Relaxed structures: β-Al1.25Ga0.75O3/β-Al1.5In0.25Ga0.25O3 on β-Al0.5Ga1.5O3(001)

Each layer is strained to the substrate's lattice, and an alloy is one ordered cell. In a superlattice, the layers' middles were held while the interfaces relaxed.

A superlattice of the two layers (Al28Ga10In2O60), relaxed in r2SCAN:
100
Lattice="12.142 0 0 0 3.007 0 5.3002 0 27.5957" pbc="T T T"
O 1.755 0 0.584
O 7.853 1.504 0.647
Ga 4.691 1.504 1.1
Al 10.807 0 1.171
O 5.725 0 1.401
O 11.729 1.504 1.447
Al 7.586 0 1.75
Al 1.461 1.504 1.698
O 9.427 0 2.357
O 3.298 1.504 2.357
O 1.325 0 3.071
O 7.434 1.504 3.1
Al 3.143 0 3.723
Al 9.246 1.504 3.766
O 4.999 0 4.021
O 11.077 1.504 4.047
Ga 12.084 0 4.343
Ga 6.022 1.504 4.33
O 2.842 1.504 4.839
O 8.969 0 4.887
O 12.488 0 6.118
O 6.464 1.504 6.102
Al 9.365 0 6.613
Ga 3.293 1.504 6.614
O 4.321 0 6.91
O 10.297 1.504 6.887
Al 6.181 0 7.206
Al 12.175 1.504 7.208
O 8.013 0 7.829
O 1.883 1.504 7.855
O 12.045 0 8.556
O 6.02 1.504 8.57
Al 13.875 0 9.205
Al 7.827 1.504 9.234
O 3.58 0 9.509
O 9.662 1.504 9.513
Ga 10.667 0 9.836
Ga 4.608 1.504 9.817
O 13.572 1.504 10.323
O 7.556 0 10.367
O 11.055 0 11.62
O 5.082 1.504 11.587
Al 7.963 0 12.094
Ga 14.021 1.504 12.103
O 2.926 0 12.402
O 8.882 1.504 12.371
Al 4.813 0 12.706
Al 10.743 1.504 12.722
O 12.598 1.504 13.343
O 6.652 0 13.353
O 10.592 0 14.092
O 4.666 1.504 14.056
Al 12.431 0 14.703
Al 6.509 1.504 14.776
O 14.291 0 14.977
O 8.384 1.504 15.061
Ga 3.19 1.504 15.205
Al 9.286 0 15.357
O 12.125 1.504 15.812
O 6.279 0 15.915
O 3.814 1.504 16.905
O 9.698 0 17.082
Al 12.484 1.504 17.53
Al 6.673 0 17.66
O 13.381 0 17.78
O 7.589 1.504 17.938
Al 9.418 1.504 18.226
In 15.5 0 18.255
O 11.236 1.504 18.831
O 5.451 0 19
O 9.271 0 19.622
O 15.475 1.504 19.783
Al 11.084 0 20.209
Al 5.255 1.504 20.39
O 12.947 0 20.483
O 7.112 1.504 20.666
Ga 13.937 1.504 20.824
Al 8.006 0 20.925
O 10.819 1.504 21.344
O 4.991 0 21.511
O 14.61 1.504 22.485
O 8.405 0 22.654
Al 11.155 1.504 23.079
Al 5.364 0 23.243
O 12.055 0 23.343
O 6.273 1.504 23.508
In 14.158 0 23.83
Al 8.107 1.504 23.794
O 9.93 1.504 24.403
O 16.26 0 24.548
O 7.971 0 25.192
O 14.145 1.504 25.377
Al 9.809 0 25.775
Al 16.061 1.504 25.924
O 11.678 0 26.08
O 5.774 1.504 26.205
Al 6.674 0 26.456
Ga 12.653 1.504 26.501
O 9.558 1.504 26.907
O 15.773 0 27.039
